Relaxed point defects in BC9O2F6 (P21/c)

Each is one defect in a periodic cell, named by the atoms that it adds and removes. Nearby atoms may have rearranged, and its site needn't be the most stable one. Unless it was free, the lattice is the bulk crystal's, which may come from another functional.

N in place of one O atom (B16C144F96NO31, atomic moments summing to 0.7 μB), relaxed in r2SCAN+rVV10:
288
Lattice="-11.4432 0 9.7377 12.2965 0 9.5371 0.4267 13.6601 9.6374" pbc="T T T"
B 0.251 1.728 1.521
C 2.016 0.017 1.627
O 0.97 0.53 2.179
F 0.846 2.991 4.842
C -3.04 1.842 5.109
C 2.896 1.849 5.068
C -0.37 6.534 5.096
F -1.014 0.749 5.323
F 4.917 0.744 5.274
C -4.245 2.287 5.629
C 1.694 2.299 5.591
C -2.157 1.132 5.909
C 3.776 1.131 5.863
B -2.488 5.158 6.317
B 3.448 5.162 6.278
C -0.725 6.818 6.424
F 2.104 5.212 6.549
F 4.046 4.007 6.733
C 1.352 8.145 6.686
F -1.891 4.003 6.777
C 1.382 2.024 6.914
C -4.558 2.024 6.954
O -1.811 6.325 6.954
C -2.452 0.836 7.242
C 3.485 0.832 7.196
C 0.123 7.658 7.231
F 0.192 2.447 7.331
F 6.133 2.446 7.267
F -5.748 2.447 7.371
C 2.256 1.318 7.744
C 8.203 1.324 7.685
C -3.682 1.323 7.788
C -7.584 0.018 8.093
F 6.396 4.748 8.578
F 0.458 4.751 8.63
C -0.174 7.952 8.565
F -5.474 4.749 8.68
C 1.911 9.11 8.846
C 1.953 1.075 9.13
C 7.9 1.084 9.073
F 4.621 7.57 9.111
C -3.986 1.08 9.175
F -1.316 7.564 9.15
C 0.706 8.665 9.365
O 0.87 1.591 9.639
O 6.816 1.602 9.581
F -1.909 3.866 9.65
F 4.028 3.867 9.599
F 2.76 9.789 9.613
O -5.071 1.592 9.685
F -7.841 3.861 9.7
O -0.006 12.064 9.65
C 6.083 4.988 9.847
C 2.813 0.284 9.909
C 8.759 0.295 9.854
C -5.789 4.989 9.948
C 0.145 4.99 9.898
C -9.089 0.294 10.007
C -3.126 0.288 9.954
F 2.167 6.089 10.111
F -3.767 6.089 10.162
C -1.087 12.585 10.16
C -1.06 4.544 10.416
C 4.878 4.544 10.366
C -6.993 4.541 10.466
C 6.964 5.7 10.646
F 0.392 8.907 10.632
C -4.909 5.701 10.748
C 1.026 5.702 10.698
B 0.694 1.666 11.126
B 6.634 1.668 11.068
C 2.458 0.003 11.238
C 8.4 0.008 11.181
B -5.248 1.663 11.173
C -3.481 0.004 11.283
F 5.288 1.616 11.331
F 11.199 1.554 11.333
F -6.594 1.612 11.443
F -0.65 1.618 11.399
F 7.225 2.826 11.524
C -1.396 12.337 11.546
F -4.655 2.82 11.624
F 1.292 2.825 11.569
C 10.503 4.789 11.632
O 7.314 0.502 11.708
C -1.374 4.807 11.741
C 4.563 4.808 11.69
O -4.568 0.497 11.811
O 1.374 0.5 11.767
C -7.308 4.804 11.791
F -10.678 2.856 11.886
F 9.311 4.368 12.047
C 0.729 5.996 12.031
C 6.668 5.995 11.979
F 0.667 11.209 11.967
F 3.371 4.387 12.105
C -5.206 5.995 12.081
C -2.625 12.825 12.089
C 3.292 12.821 12.055
F -8.497 4.375 12.206
F -2.565 4.381 12.156
O 2.661 7.331 12.308
O 8.601 7.33 12.256
C 5.403 11.633 12.326
O -3.274 7.329 12.357
C -0.525 11.634 12.382
C 5.439 5.508 12.525
F -3.189 9.651 12.539
F 2.746 9.652 12.492
C -6.435 5.506 12.626
C -0.5 5.509 12.576
F -1.249 8.445 12.724
F 4.687 8.444 12.677
C 1.577 6.835 12.838
C 7.517 6.834 12.786
F -7.182 8.441 12.768
C -4.358 6.836 12.887
B 3.341 8.495 12.947
B -2.593 8.496 12.995
F 3.664 2.073 13.39
F 9.566 2.082 13.379
C -2.924 12.529 13.421
C 3.008 12.521 13.39
F -8.232 2.095 13.539
F -2.293 2.076 13.474
C -0.84 11.37 13.706
C 5.101 11.366 13.655
C 5.136 5.749 13.913
C 11.069 5.738 13.854
C -6.737 5.747 14.015
C -0.805 5.751 13.964
F -4.068 12.917 14.005
F 1.869 12.899 13.982
C 7.163 7.117 14.115
C -4.713 7.119 14.216
C 1.223 7.116 14.167
C -2.045 11.818 14.223
C 3.9 11.808 14.181
F 1.291 2.956 14.389
F 7.202 2.964 14.4
O 4.056 5.23 14.424
O 9.988 5.22 14.367
O 3.163 8.429 14.434
O 9.101 8.431 14.381
F 5.959 10.69 14.41
F -4.659 2.959 14.497
O -7.817 5.227 14.527
O -1.888 5.236 14.474
O -8.706 8.424 14.525
O -2.773 8.431 14.482
F -5.925 10.692 14.524
F 0.008 10.691 14.474
C -2.603 1.838 14.744
C 3.343 1.839 14.66
C 0.055 6.542 14.744
C 5.995 6.541 14.692
C -5.879 6.542 14.793
F 5.357 0.739 14.911
C 2.082 7.909 14.946
C 8.021 7.911 14.894
F -0.58 0.738 14.954
C -9.788 7.904 15.036
C -3.854 7.912 14.994
C 2.133 2.285 15.167
C -3.808 2.284 15.263
F 3.593 11.568 15.449
F 9.513 11.581 15.391
C -1.719 1.128 15.543
C 4.208 1.137 15.476
F -8.292 11.576 15.544
F -2.36 11.58 15.492
B 3.875 5.165 15.912
B -2.07 5.171 15.962
C 5.641 6.825 16.021
F 8.463 5.208 16.123
C -6.233 6.824 16.122
C -0.3 6.825 16.072
F -3.415 5.227 16.23
F 2.53 5.216 16.18
C 1.781 8.148 16.335
C 7.719 8.152 16.282
F -1.481 4.014 16.418
F 4.471 4.011 16.369
C -4.156 8.153 16.382
C 1.803 2.041 16.496
O 4.555 6.332 16.55
C -4.119 2.023 16.589
O -1.387 6.336 16.6
O -7.316 6.329 16.652
F 9.784 9.279 16.701
C 3.889 0.864 16.815
C 6.49 7.664 16.828
F -8.026 9.269 16.845
F -2.09 9.278 16.801
F 3.847 9.271 16.755
C -2.011 0.839 16.878
F 0.602 2.473 16.872
C -5.384 7.665 16.929
C 0.551 7.662 16.88
C 8.594 8.853 17.117
O 5.845 13.157 17.11
C 2.656 8.848 17.17
C -3.281 8.854 17.217
F 11.885 10.842 17.245
O -6.081 13.17 17.219
O -0.094 13.158 17.157
C 2.666 1.361 17.348
C -9.217 8.846 17.26
F -0.014 10.834 17.346
F 5.928 10.834 17.295
F -5.979 10.845 17.4
F 1.93 12.036 17.524
F 7.87 12.039 17.479
F -9.918 12.063 17.64
F -4.046 12.058 17.573
C 4.76 13.652 17.639
C -1.16 0.003 17.687
B 6.525 11.991 17.749
C -1.177 13.655 17.685
B -5.385 12 17.848
B 0.585 11.99 17.795
F 0.877 4.763 18.249
C 0.256 7.956 18.213
C 6.194 7.958 18.161
C -5.681 7.959 18.262
C 8.28 9.116 18.442
C -3.596 9.119 18.541
C 2.343 9.111 18.494
F 5.052 7.571 18.748
C 2.339 1.171 18.773
F -0.886 7.569 18.801
C 10.356 13.382 18.917
C 1.137 8.667 19.013
C 7.075 8.67 18.96
C -1.531 13.373 19.015
C 4.407 13.369 18.969
C -4.8 8.673 19.06
C -7.515 13.387 19.08
F 9.129 9.794 19.208
O 6.347 12.057 19.236
N 1.372 1.821 19.324
F -1.483 3.852 19.282
F -2.747 9.8 19.306
F 3.191 9.79 19.26
O -5.566 12.071 19.336
O 0.409 12.06 19.283
C 0.576 4.972 19.523
F 2.597 6.078 19.74
C 5.266 12.576 19.747
F -3.338 6.089 19.797
C -0.672 12.58 19.794
C -6.64 12.585 19.857
C -0.627 4.522 20.045
F 6.762 8.911 20.228
C 1.457 5.683 20.326
F -5.113 8.915 20.328
F 0.824 8.908 20.281
C 4.962 12.335 21.135
C -6.926 12.336 21.241
C -0.976 12.338 21.182
F -4.854 11.214 21.638
F 1.088 11.209 21.599
F 7.026 11.208 21.553
C 1.161 5.982 21.659
C -2.205 12.825 21.727
C 3.732 12.821 21.68
O 3.091 7.322 21.936
C -0.101 11.636 22.016
C 5.836 11.633 21.969
F 3.173 9.647 22.12
C -0.069 5.495 22.205
F -2.763 9.653 22.176
F -0.82 8.45 22.36
C 2.006 6.825 22.465
B -2.164 8.497 22.632
B 3.768 8.49 22.575
C 3.435 12.525 23.013
C -2.501 12.529 23.06
C -0.414 11.373 23.341
C 5.522 11.369 23.294
F -3.645 12.913 23.644
F 2.291 12.907 23.596
C 1.651 7.109 23.794
C 4.317 11.814 23.812
C -1.619 11.819 23.86
F 0.435 10.696 24.107
O 0.347 13.162 26.794
B 1.03 12.003 27.438

One interstitial H atom (B8C72F48HO16, charge +1), loosely relaxed in r2SCAN+rVV10:
145
Lattice="-5.5082 0 9.6876 -6.3616 0 -9.5873 0 -13.6601 0" pbc="T T T"
F -6.382 -4.754 -8.57
C -5.754 -7.945 -8.469
B -6.082 -11.953 -8.158
F -5.487 -10.784 -7.721
O -5.394 -13.105 -7.512
F -6.116 -2.428 -7.277
C -6.057 -7.671 -7.127
C -7.311 -2.009 -6.861
C -7.289 -8.165 -6.589
F -7.994 -5.256 -6.472
C -5.217 -6.85 -6.318
C -7.622 -2.281 -5.538
F -4.922 -0.718 -5.333
C -7.605 -7.931 -5.2
C -5.576 -6.568 -4.971
C -8.835 -1.847 -5.026
F -5.507 -10.686 -4.799
F -6.771 -2.96 -4.771
O -8.679 -8.456 -4.705
O -3.593 -5.319 -4.699
C -3.457 -11.815 -4.55
C -6.754 -7.135 -4.407
F -7.375 -12.916 -4.329
C -4.767 -5.796 -4.162
H -3.1 -4.721 -4.066
C -4.662 -11.369 -4.03
F -3.263 -2.176 -3.887
F -9.153 -2.101 -3.762
C -8.519 -12.534 -3.746
C -2.579 -12.531 -3.748
B -2.915 -8.488 -3.297
B -8.888 -8.524 -3.208
C -7.128 -6.854 -3.082
F -4.265 -8.42 -3.049
F -8.288 -9.669 -2.756
F -2.329 -9.628 -2.813
C -5.073 -5.514 -2.812
C -4.979 -11.634 -2.706
O -2.244 -7.299 -2.679
O -8.216 -7.347 -2.567
F -3.023 -4.351 -2.461
C -8.815 -12.826 -2.413
C -2.877 -12.828 -2.416
F -8.864 -4.386 -2.41
F -6.169 -11.206 -2.292
C -6.298 -6.007 -2.264
O -6.889 -0.517 -2.137
C -10.059 -4.799 -2
C -4.213 -4.791 -1.979
C -10.04 -12.333 -1.862
C -4.106 -12.338 -1.871
F -6.793 -2.841 -1.891
F -4.856 -1.631 -1.77
F -10.808 -1.664 -1.679
C -7.962 -0.001 -1.605
C -2.031 -0.011 -1.61
B -6.198 -1.663 -1.479
F -5.891 -8.911 -0.949
C -6.585 -5.703 -0.932
C -10.379 -4.539 -0.676
C -4.501 -4.512 -0.663
C -10.339 -12.556 -0.471
C -4.41 -12.574 -0.482
F -1.748 -6.053 -0.486
F -7.716 -6.097 -0.339
C -8.304 -0.258 -0.265
C -2.384 -0.287 -0.279
C -11.586 -4.978 -0.156
C -5.704 -4.978 -0.14
O -5.49 -12.051 0.028
O -11.416 -12.033 0.041
F -2.322 -9.76 0.048
O -6.356 -1.562 0.008
O -0.453 -1.618 -0.018
F -8.258 -9.796 0.073
F -9.527 -3.877 0.104
F -3.663 -3.816 0.088
C -3.549 -13.365 0.297
C -9.469 -13.337 0.311
C -6.198 -8.684 0.322
C -0.274 -8.645 0.306
F -4.176 -7.581 0.532
C -1.525 -1.082 0.497
C -7.436 -1.034 0.515
F -10.122 -7.548 0.65
C -7.404 -9.13 0.84
C -1.479 -9.097 0.818
C -5.313 -7.976 1.123
F -6.006 -4.744 1.127
B -5.657 -11.975 1.516
C -9.82 -13.6 1.642
C -3.903 -13.646 1.627
F -1.064 -11.993 1.705
F -7.001 -11.999 1.796
C -7.736 -1.263 1.908
C -1.824 -1.312 1.887
F -5.041 -10.821 1.956
O -4.985 -13.145 2.157
C -7.712 -8.868 2.167
C -1.797 -8.85 2.154
F -5.678 -2.412 2.328
C -8.967 -0.777 2.45
C -3.055 -0.83 2.432
C -5.605 -7.687 2.457
F -8.906 -9.279 2.583
F -2.987 -9.274 2.551
O -3.661 -6.366 2.74
C -6.867 -1.978 2.74
O -9.629 -6.358 2.852
F -3.573 -4.045 2.898
C -6.835 -8.172 3.004
F -7.641 -5.154 3.134
F -9.641 -4.029 3.054
C -4.751 -6.852 3.266
B -8.97 -5.162 3.337
B -2.981 -5.191 3.372
F -2.733 -11.591 3.773
C -9.283 -1.09 3.774
C -3.357 -1.136 3.762
F -8.653 -11.577 3.869
C -7.207 -2.27 4.05
F -4.507 -0.766 4.343
C -7.142 -7.931 4.391
C -5.11 -6.559 4.592
C -8.419 -1.834 4.558
F -5.093 -10.686 4.798
F -6.404 -3.015 4.815
O -8.227 -8.439 4.901
O -3.169 -5.248 4.859
C -3.043 -11.825 5.043
C -6.282 -7.129 5.166
F -6.947 -12.919 5.353
C -4.254 -5.758 5.368
C -4.246 -11.371 5.56
C -6.647 -6.831 6.488
F -3.872 -8.471 6.616
C -4.569 -5.503 6.751
C -4.549 -11.628 6.89
F -5.727 -11.18 7.314
C -5.804 -5.984 7.292
O -6.46 -0.517 7.545
F -6.408 -2.841 7.731
B -5.79 -1.686 8.184
C -6.105 -5.68 8.623
F -5.463 -8.873 8.729

One interstitial H atom (B8C72F48HO16, charge -1), loosely relaxed in r2SCAN+rVV10:
145
Lattice="-5.5082 0 9.6876 -6.3616 0 -9.5873 0 -13.6601 0" pbc="T T T"
C -5.795 -7.861 -8.585
F -6.536 -4.736 -8.64
B -6.1 -11.97 -8.044
F -5.512 -10.818 -7.576
O -5.416 -13.143 -7.416
F -6.06 -2.466 -7.272
C -6.091 -7.607 -7.244
C -7.246 -2.062 -6.829
C -7.307 -8.129 -6.702
C -5.241 -6.784 -6.422
F -7.955 -5.067 -6.449
C -7.522 -2.335 -5.497
C -7.621 -7.905 -5.315
F -4.91 -0.714 -5.222
C -5.591 -6.542 -5.085
C -8.723 -1.909 -4.955
O -8.706 -8.429 -4.817
O -3.652 -5.23 -4.791
F -6.644 -2.994 -4.749
F -5.646 -10.74 -4.623
C -6.758 -7.13 -4.523
C -3.563 -11.8 -4.412
C -4.733 -5.764 -4.292
F -7.428 -12.939 -4.241
C -4.771 -11.393 -3.868
F -9.005 -2.144 -3.68
F -3.193 -2.045 -3.745
C -8.567 -12.549 -3.65
C -2.657 -12.499 -3.631
B -2.886 -8.484 -3.491
B -8.846 -8.548 -3.33
F -4.243 -8.498 -3.265
C -7.118 -6.872 -3.19
F -8.177 -9.7 -2.951
F -2.273 -9.644 -3.038
C -5.043 -5.545 -2.904
O -2.268 -7.32 -2.823
O -8.202 -7.377 -2.675
C -5.063 -11.682 -2.544
F -3.004 -4.374 -2.473
C -6.273 -6.043 -2.368
F -8.89 -4.409 -2.368
C -8.848 -12.836 -2.313
C -2.922 -12.819 -2.297
F -6.264 -11.311 -2.108
C -4.184 -4.834 -2.06
C -10.109 -4.821 -2.003
O -6.917 -0.517 -2.046
F -6.808 -2.836 -1.884
C -10.065 -12.331 -1.756
C -4.159 -12.373 -1.73
F -10.804 -1.595 -1.681
F -4.88 -1.618 -1.682
C -2.042 -13.651 -1.522
C -7.999 -0.019 -1.512
B -6.226 -1.682 -1.416
F -5.523 -8.995 -1.014
C -6.583 -5.754 -1.036
C -10.469 -4.556 -0.698
C -4.507 -4.581 -0.737
F -1.832 -6.094 -0.594
F -7.733 -6.124 -0.467
C -10.357 -12.562 -0.365
C -4.444 -12.655 -0.348
F -8.26 -8.911 -0.222
C -5.714 -5.035 -0.23
C -8.344 -0.3 -0.181
C -2.378 -0.308 -0.196
F -2.294 -9.808 -0.053
F -3.678 -3.886 0.038
O -0.407 -1.588 0.02
F -9.641 -3.888 0.11
O -6.415 -1.632 0.071
O -5.547 -12.198 0.183
O -11.424 -12.025 0.156
C -5.937 -8.683 0.23
C -0.289 -8.601 0.2
C -9.501 -13.369 0.403
C -3.551 -13.432 0.405
F -3.995 -7.481 0.481
F -10.2 -7.395 0.516
H -7.183 -10.396 0.556
C -7.49 -1.107 0.588
C -1.492 -1.099 0.556
C -7.193 -9.299 0.654
C -1.472 -9.1 0.719
C -5.159 -7.914 1.017
F -6.046 -4.776 1.029
C -9.848 -13.649 1.734
B -5.678 -12.118 1.676
C -3.879 -0.076 1.736
F -1.084 -12.031 1.811
C -1.778 -1.365 1.941
F -7.015 -12.198 1.997
C -7.515 -8.878 2.033
C -1.793 -8.855 2.044
C -7.787 -1.346 1.976
F -5.098 -10.945 2.09
O -4.96 -13.263 2.297
F -8.707 -9.352 2.416
C -5.48 -7.579 2.365
F -5.732 -2.495 2.379
F -2.963 -9.335 2.457
C -3.004 -0.906 2.516
C -9.003 -0.838 2.533
O -9.664 -6.277 2.747
O -3.537 -6.288 2.724
C -6.91 -2.051 2.806
C -6.732 -8.118 2.863
F -3.588 -3.958 2.935
F -9.556 -3.96 2.986
F -7.63 -5.182 3.148
C -4.685 -6.78 3.175
B -8.975 -5.139 3.414
B -2.955 -5.115 3.395
F -2.786 -11.605 3.872
C -3.272 -1.217 3.85
C -9.284 -1.116 3.871
F -8.785 -11.533 4.007
C -7.207 -2.293 4.139
C -7.087 -7.875 4.241
C -5.068 -6.507 4.525
F -4.414 -0.864 4.458
O -8.181 -8.399 4.718
C -8.4 -1.826 4.668
F -5.141 -10.708 4.909
O -3.125 -5.197 4.865
F -6.36 -2.974 4.901
C -3.091 -11.84 5.142
C -6.255 -7.084 5.059
C -4.245 -5.734 5.329
F -7.024 -12.851 5.446
C -4.288 -11.382 5.67
C -6.661 -6.818 6.377
F -3.819 -8.587 6.565
C -4.595 -5.506 6.704
C -4.583 -11.628 7.002
C -5.843 -5.991 7.214
F -5.762 -11.19 7.433
O -6.456 -0.446 7.615
F -6.409 -2.768 7.755
B -5.778 -1.636 8.214
C -6.179 -5.696 8.543
F -5.489 -8.813 8.613
C -5.337 -4.986 9.371

One interstitial H atom (B8C72F48HO16, atomic moments summing to 0.6 μB), loosely relaxed in r2SCAN+rVV10:
145
Lattice="-5.5082 0 9.6876 -6.3616 0 -9.5873 0 -13.6601 0" pbc="T T T"
F -6.524 -4.73 -8.651
C -5.796 -7.884 -8.581
B -6.09 -11.965 -8.038
F -5.491 -10.809 -7.584
O -5.41 -13.136 -7.406
F -6.067 -2.462 -7.266
C -6.085 -7.628 -7.24
C -7.251 -2.048 -6.824
C -7.299 -8.146 -6.693
F -7.964 -5.109 -6.464
C -5.233 -6.802 -6.423
C -7.533 -2.319 -5.493
C -7.614 -7.909 -5.308
F -4.907 -0.719 -5.218
C -5.587 -6.541 -5.09
C -8.735 -1.891 -4.954
O -8.703 -8.421 -4.808
O -3.643 -5.238 -4.803
F -6.66 -2.986 -4.745
F -5.645 -10.733 -4.639
C -6.755 -7.121 -4.523
C -3.564 -11.803 -4.427
C -4.729 -5.757 -4.302
F -7.428 -12.938 -4.237
C -4.773 -11.395 -3.887
F -9.023 -2.131 -3.681
F -3.191 -2.053 -3.741
C -8.566 -12.549 -3.644
C -2.658 -12.505 -3.646
B -2.898 -8.498 -3.463
B -8.858 -8.521 -3.32
F -4.249 -8.478 -3.237
C -7.119 -6.848 -3.194
F -2.289 -9.643 -2.999
F -8.214 -9.67 -2.909
C -5.04 -5.525 -2.915
O -2.255 -7.321 -2.809
O -8.207 -7.343 -2.677
C -5.062 -11.68 -2.561
F -2.989 -4.378 -2.487
C -6.271 -6.018 -2.376
F -8.89 -4.406 -2.395
C -8.85 -12.84 -2.309
C -2.927 -12.823 -2.313
F -6.259 -11.295 -2.121
C -4.174 -4.82 -2.074
C -10.1 -4.813 -2.02
O -6.918 -0.522 -2.047
F -6.815 -2.844 -1.877
C -10.069 -12.339 -1.752
C -4.16 -12.372 -1.746
F -10.811 -1.608 -1.68
F -4.884 -1.628 -1.682
C -2.051 -13.658 -1.531
C -7.998 -0.024 -1.51
B -6.229 -1.687 -1.414
F -5.547 -8.963 -1.018
C -6.574 -5.732 -1.043
C -4.492 -4.566 -0.748
C -10.458 -4.543 -0.709
F -1.82 -6.084 -0.589
F -7.716 -6.118 -0.463
C -10.36 -12.569 -0.36
C -4.441 -12.64 -0.36
F -8.246 -8.923 -0.207
C -11.681 -4.972 -0.222
C -5.696 -5.021 -0.237
C -8.345 -0.302 -0.178
C -2.384 -0.305 -0.202
F -2.3 -9.828 -0.036
F -3.653 -3.886 0.027
O -0.418 -1.588 0.022
F -9.63 -3.875 0.088
O -6.412 -1.633 0.074
O -5.533 -12.162 0.175
O -11.426 -12.029 0.162
C -5.933 -8.687 0.227
C -0.292 -8.625 0.206
C -9.501 -13.373 0.408
C -3.553 -13.419 0.398
F -3.991 -7.486 0.495
F -10.207 -7.411 0.51
H -7.153 -10.405 0.582
C -7.486 -1.106 0.59
C -1.499 -1.092 0.555
C -7.2 -9.304 0.652
C -1.471 -9.125 0.732
C -5.146 -7.932 1.023
F -6.015 -4.786 1.031
C -9.847 -13.646 1.741
B -5.673 -12.096 1.666
C -3.877 -0.054 1.732
F -1.073 -12.014 1.825
C -1.781 -1.35 1.944
F -7.014 -12.166 1.974
C -7.529 -8.896 2.043
C -7.781 -1.343 1.981
F -5.112 -10.906 2.083
C -1.789 -8.873 2.057
O -4.954 -13.23 2.292
F -8.72 -9.34 2.41
C -5.495 -7.628 2.371
F -5.725 -2.492 2.384
F -2.966 -9.337 2.472
C -3.007 -0.887 2.516
C -8.998 -0.837 2.538
O -9.651 -6.307 2.745
O -3.574 -6.298 2.712
C -6.905 -2.048 2.811
C -6.735 -8.153 2.887
F -9.517 -3.989 2.949
F -3.59 -3.977 2.914
F -7.608 -5.239 3.146
C -4.69 -6.797 3.193
B -8.956 -5.163 3.4
B -2.956 -5.12 3.361
C -3.282 -1.196 3.85
F -2.786 -11.599 3.877
C -9.282 -1.119 3.875
F -8.782 -11.531 3.993
C -7.205 -2.294 4.142
C -7.099 -7.904 4.264
C -5.088 -6.529 4.522
F -4.426 -0.843 4.452
O -8.191 -8.425 4.739
C -8.399 -1.831 4.673
O -3.161 -5.202 4.848
F -5.139 -10.705 4.915
F -6.357 -2.98 4.903
C -3.09 -11.837 5.148
C -6.266 -7.106 5.067
C -4.25 -5.735 5.328
F -7.024 -12.855 5.435
C -4.288 -11.384 5.676
C -6.663 -6.824 6.386
F -3.837 -8.519 6.557
C -4.595 -5.507 6.707
C -4.587 -11.636 7.007
C -5.842 -5.985 7.219
F -5.768 -11.201 7.436
O -6.473 -0.466 7.606
F -6.41 -2.789 7.77
B -5.786 -1.644 8.215
C -6.175 -5.688 8.543
F -5.495 -8.827 8.617

One interstitial Mg atom (B8C72F48MgO16, charge +2), loosely relaxed in r2SCAN+rVV10:
145
Lattice="-5.5082 0 9.6876 -6.3616 0 -9.5873 0 -13.6601 0" pbc="T T T"
B -6.035 -12.058 -8.361
F -6.473 -4.76 -8.28
C -5.961 -8.012 -8.241
F -5.363 -10.912 -7.987
O -5.379 -13.217 -7.663
F -6.191 -2.319 -7.455
C -7.403 -1.899 -7.118
C -6.219 -7.702 -6.905
C -7.42 -8.212 -6.312
F -8.106 -5.275 -6.21
C -5.356 -6.839 -6.131
C -7.776 -2.122 -5.794
F -4.904 -0.767 -5.42
F -5.167 -10.647 -5.317
F -6.972 -2.76 -4.965
C -7.644 -8.016 -4.909
C -5.671 -6.563 -4.791
C -9.145 -11.882 -4.635
O -3.731 -5.245 -4.571
C -4.339 -11.323 -4.538
F -7.148 -13.005 -4.363
O -8.647 -8.642 -4.322
C -6.794 -7.179 -4.171
F -9.379 -1.886 -4.099
C -4.793 -5.767 -4.033
F -3.222 -2.106 -3.904
C -8.291 -12.59 -3.806
C -4.676 -11.567 -3.227
B -2.97 -8.543 -3.01
B -8.801 -8.611 -2.876
C -2.651 -12.827 -2.837
F -5.888 -11.054 -2.834
C -7.099 -6.918 -2.828
F -4.308 -8.55 -2.675
F -2.335 -9.714 -2.647
C -5.06 -5.533 -2.635
C -8.623 -12.879 -2.47
F -10.094 -8.746 -2.5
F -8.08 -9.847 -2.357
C -3.88 -12.293 -2.346
O -2.287 -7.392 -2.346
F -3.018 -4.351 -2.263
O -8.129 -7.498 -2.24
O -6.711 -0.587 -2.153
C -6.272 -6.037 -2.06
F -8.978 -4.337 -2.143
F -6.704 -2.916 -2.064
C -9.885 -12.4 -1.967
C -1.869 -0.023 -1.974
C -4.183 -4.812 -1.82
F -10.664 -1.694 -1.814
C -10.144 -4.806 -1.71
F -4.736 -1.775 -1.722
C -7.83 -0.117 -1.66
B -6.094 -1.809 -1.54
Mg -7.058 -10.88 -1.105
C -4.233 -12.496 -0.986
C -0.666 -5.718 -0.758
C -6.562 -5.719 -0.73
C -2.299 -0.258 -0.658
C -10.264 -12.691 -0.607
F -6.045 -9.1 -0.593
O -5.326 -11.884 -0.512
C -4.474 -4.563 -0.483
C -10.469 -4.526 -0.388
C -8.251 -0.411 -0.356
O -0.418 -1.615 -0.252
O -11.385 -12.211 -0.151
F -1.807 -6.104 -0.175
C -3.477 -13.305 -0.15
F -7.709 -6.085 -0.14
O -6.359 -1.784 -0.051
C -11.665 -4.987 0.141
C -5.667 -5.015 0.061
C -9.427 -13.485 0.191
C -1.502 -1.058 0.183
F -8.411 -9.694 0.305
F -3.617 -3.882 0.27
F -2.567 -9.837 0.38
F -9.636 -3.811 0.362
C -7.418 -1.226 0.444
C -0.496 -8.745 0.58
C -6.364 -8.626 0.654
F -10.341 -7.637 0.826
F -4.283 -7.636 0.838
F -6.999 -11.741 0.904
B -5.57 -11.888 0.973
C -1.697 -9.168 1.13
C -7.601 -8.985 1.14
C -3.932 -13.595 1.162
F -5.952 -4.81 1.341
C -5.45 -7.93 1.409
F -1.009 -12.046 1.523
C -9.811 -0.088 1.525
O -5.087 -13.112 1.58
F -5.011 -10.805 1.571
C -1.877 -1.246 1.563
C -7.738 -1.417 1.834
C -3.135 -0.742 2.033
F -5.662 -2.474 2.304
C -7.936 -8.712 2.446
C -8.973 -0.914 2.358
C -1.97 -8.894 2.461
C -5.774 -7.607 2.734
C -6.868 -2.085 2.698
F -3.164 -9.273 2.92
F -9.131 -9.11 2.862
O -9.811 -6.323 2.992
O -3.796 -6.343 3.012
F -9.759 -4.001 3.215
C -7.019 -8.053 3.277
F -7.788 -5.181 3.297
F -3.667 -4.027 3.265
F -8.251 -11.597 3.423
C -3.484 -0.976 3.37
C -4.886 -6.809 3.55
B -9.121 -5.153 3.623
F -2.452 -11.68 3.683
B -3.078 -5.205 3.671
C -9.276 -1.178 3.696
F -4.627 -0.526 3.892
C -7.187 -2.331 4.027
C -2.647 -1.666 4.234
C -8.402 -1.881 4.52
F -4.815 -10.738 4.649
C -8.625 -11.804 4.684
C -7.297 -7.858 4.681
F -6.336 -2.974 4.808
C -5.226 -6.553 4.884
F -6.647 -12.946 5.002
O -8.374 -8.393 5.19
O -3.238 -5.319 5.164
C -3.997 -11.415 5.443
C -7.8 -12.531 5.531
C -6.399 -7.117 5.457
C -4.334 -5.794 5.672
C -4.354 -11.67 6.76
C -6.728 -6.872 6.806
F -5.536 -11.202 7.141
C -4.639 -5.549 7.058
O -6.295 -0.571 7.245
F -6.245 -2.895 7.522
C -5.87 -6.036 7.606
B -5.659 -1.734 7.955
F -5.711 -9.039 9.008
